Relaxed surfaces of Mg6CdZnO8 (P4/mmm)

Miller indices refer to the conventional cell with roughly a = 4.4 Å, c = 8.7 Å. A slab's termination, or an adsorbate's site, needn't be the most stable one. Unless it was free, the lattice is the bulk crystal's, which may come from another functional.

A (001) slab (2 Cd, 12 Mg, 16 O and 2 Zn atoms), relaxed in r2SCAN with the first 16 atoms held:
32
Lattice="4.3198 0 0 0 4.3198 0 0 0 29.3775" pbc="T T F"
Mg 0 0 11.475
O 2.16 0 11.475
O 0 2.16 11.475
Zn 2.16 2.16 11.475
O 2.16 2.16 13.488
O 0 0 13.618
Mg 2.16 0 13.562
Mg 0 2.16 13.562
Mg 0 0 15.76
O 2.16 0 15.76
O 0 2.16 15.76
Cd 2.16 2.16 15.76
O 0 0 17.902
Mg 2.16 0 17.958
Mg 0 2.16 17.958
O 2.16 2.16 18.032
Cd 2.16 2.16 6.975
O 2.16 0 7.252
O 0 2.16 7.252
Mg 0 0 7.372
O 0 0 9.383
Mg 2.16 0 9.403
Mg 0 2.16 9.403
O 2.16 2.16 9.418
Mg 0 0 20.028
O 2.16 0 20.03
O 0 2.16 20.03
Zn 2.16 2.16 20.079
O 0 0 22.113
Mg 2.16 0 22.076
Mg 0 2.16 22.076
O 2.16 2.16 22.176

A (112) slab (5 Cd, 30 Mg, 40 O and 5 Zn atoms), relaxed in r2SCAN:
80
Lattice="6.1092 0 0 0 10.5245 0 0 0 26.8168" pbc="T T F"
Mg 4.668 9.489 6.887
O 4.861 7.59 7.036
O 0.02 0.07 7.336
O 2.961 10.064 7.399
O 3.199 3.091 7.483
Cd 3.084 7.247 8.109
Mg 3.185 1.27 8.228
Mg 1.774 3.99 8.426
Zn 6.037 1.475 8.503
Mg 5.942 7.047 8.49
Mg 1.401 9.717 8.455
Mg 4.419 4.064 8.609
O 1.446 5.933 8.759
O 0.055 3.304 9.201
O 4.561 5.944 9.545
O 1.557 0.815 9.714
O 4.573 0.943 9.795
O 0.122 8.587 9.763
O 2.975 8.601 9.897
O 3.048 3.549 10.037
Cd 0.19 5.212 10.715
Zn 3.135 10.393 10.785
Mg 4.587 7.905 10.891
Mg 6.092 10.433 10.889
Mg 1.638 2.435 10.955
Mg 4.541 2.492 11.027
Mg 3.253 5.201 11.044
Mg 1.541 7.971 11.061
O 0.052 1.702 12.145
O 3.094 1.546 12.176
O 4.739 4.331 12.161
O 1.537 4.366 12.17
O 3.1 6.909 12.151
O 0.046 6.985 12.17
O 1.544 9.595 12.236
O 4.633 9.565 12.181
Mg 4.662 0.746 13.397
Mg 1.567 0.756 13.389
Mg 0.066 3.432 13.408
Cd 3.116 3.432 13.408
Mg 1.567 6.108 13.428
Mg 4.662 6.118 13.42
Zn 0.031 8.694 13.408
Mg 3.108 8.694 13.408
O 1.537 2.498 14.647
O 3.094 5.318 14.64
O 1.544 7.793 14.58
O 4.633 7.824 14.636
O 0.046 10.403 14.647
O 4.739 2.533 14.655
O 0.052 5.162 14.672
O 3.1 10.48 14.666
Mg 3.253 1.663 15.773
Mg 4.541 4.372 15.79
Mg 1.541 9.417 15.756
Mg 1.638 4.429 15.862
Mg 6.092 6.956 15.928
Mg 4.587 9.484 15.925
Zn 3.135 6.995 16.031
Cd 0.19 1.652 16.102
O 3.048 3.316 16.78
O 2.975 8.788 16.92
O 4.573 5.921 17.021
O 1.557 6.049 17.102
O 0.122 8.801 17.054
O 4.561 0.92 17.272
O 0.055 3.56 17.616
O 1.446 0.931 18.058
Mg 4.419 2.8 18.208
Zn 6.037 5.389 18.314
Mg 5.942 10.342 18.327
Mg 1.774 2.875 18.391
Mg 1.401 7.671 18.361
Mg 3.185 5.594 18.588
Cd 3.084 10.141 18.708
O 3.199 3.773 19.334
O 2.961 7.325 19.418
O 0.02 6.794 19.481
O 4.861 9.799 19.781
Mg 4.668 7.9 19.93

A (201) slab (5 Cd, 30 Mg, 40 O and 5 Zn atoms), relaxed in r2SCAN with the first 28 atoms held:
80
Lattice="4.3198 0 0 0 17.6757 0 0 0 24.8521" pbc="T T F"
O 2.16 5.579 10.824
Mg 0 5.65 10.842
Mg 2.16 14.488 10.842
O 0 14.543 10.855
O 0 7.782 11.379
Cd 2.16 7.782 11.379
Mg 0 16.62 11.379
O 2.16 16.62 11.379
O 0 1.022 11.902
Mg 2.16 1.076 11.916
Mg 0 9.914 11.916
O 2.16 9.985 11.934
Mg 0 3.099 12.426
O 2.16 3.099 12.426
O 0 11.937 12.426
Zn 2.16 11.937 12.426
Mg 2.16 5.123 12.936
O 0 5.177 12.95
O 2.16 13.889 12.918
Mg 0 13.961 12.936
Mg 0 7.254 13.473
O 2.16 7.254 13.473
O 0 16.092 13.473
Cd 2.16 16.092 13.473
Mg 0 0.548 14.011
O 2.16 0.619 14.028
O 0 9.332 13.997
Mg 2.16 9.386 14.011
O 2.16 0.491 6.979
Mg 0 0.461 7.183
O 2.16 11.085 7.754
O 0 2.27 7.897
Mg 2.16 2.282 7.856
Mg 0 11.151 7.853
O 2.16 4.255 8.23
Zn 2.16 12.961 8.337
Mg 0 4.22 8.38
O 0 13.008 8.377
Mg 2.16 6.204 8.831
O 2.16 14.875 8.802
O 0 6.207 8.856
Mg 0 14.932 8.852
O 0 17.089 9.04
Cd 2.16 17.113 9.006
O 2.16 8.251 9.135
Mg 0 8.2 9.341
O 0 10.297 9.732
Mg 2.16 10.322 9.68
Mg 0 1.641 9.875
O 2.16 1.652 9.883
Zn 2.16 3.636 10.348
O 0 3.638 10.404
Mg 0 12.445 10.394
O 2.16 12.419 10.386
O 0 2.584 14.457
Zn 2.16 2.582 14.474
Mg 0 11.42 14.462
O 2.16 11.421 14.471
O 0 13.509 15
Mg 2.16 13.461 15.014
O 2.16 4.582 15.081
Mg 0 4.657 15.113
O 0 6.825 15.549
Mg 0 15.607 15.745
Cd 2.16 6.768 15.761
O 2.16 15.618 15.766
Mg 2.16 0.018 15.983
Mg 0 8.924 15.994
O 0 17.672 15.993
O 2.16 8.965 16.085
Mg 0 1.975 16.473
O 0 10.886 16.497
Zn 2.16 10.891 16.516
O 2.16 1.912 16.607
Mg 2.16 3.812 16.98
O 0 3.904 17.034
Mg 0 12.837 16.974
O 2.16 12.791 17.012
O 0 14.742 17.719
Cd 2.16 14.828 17.92
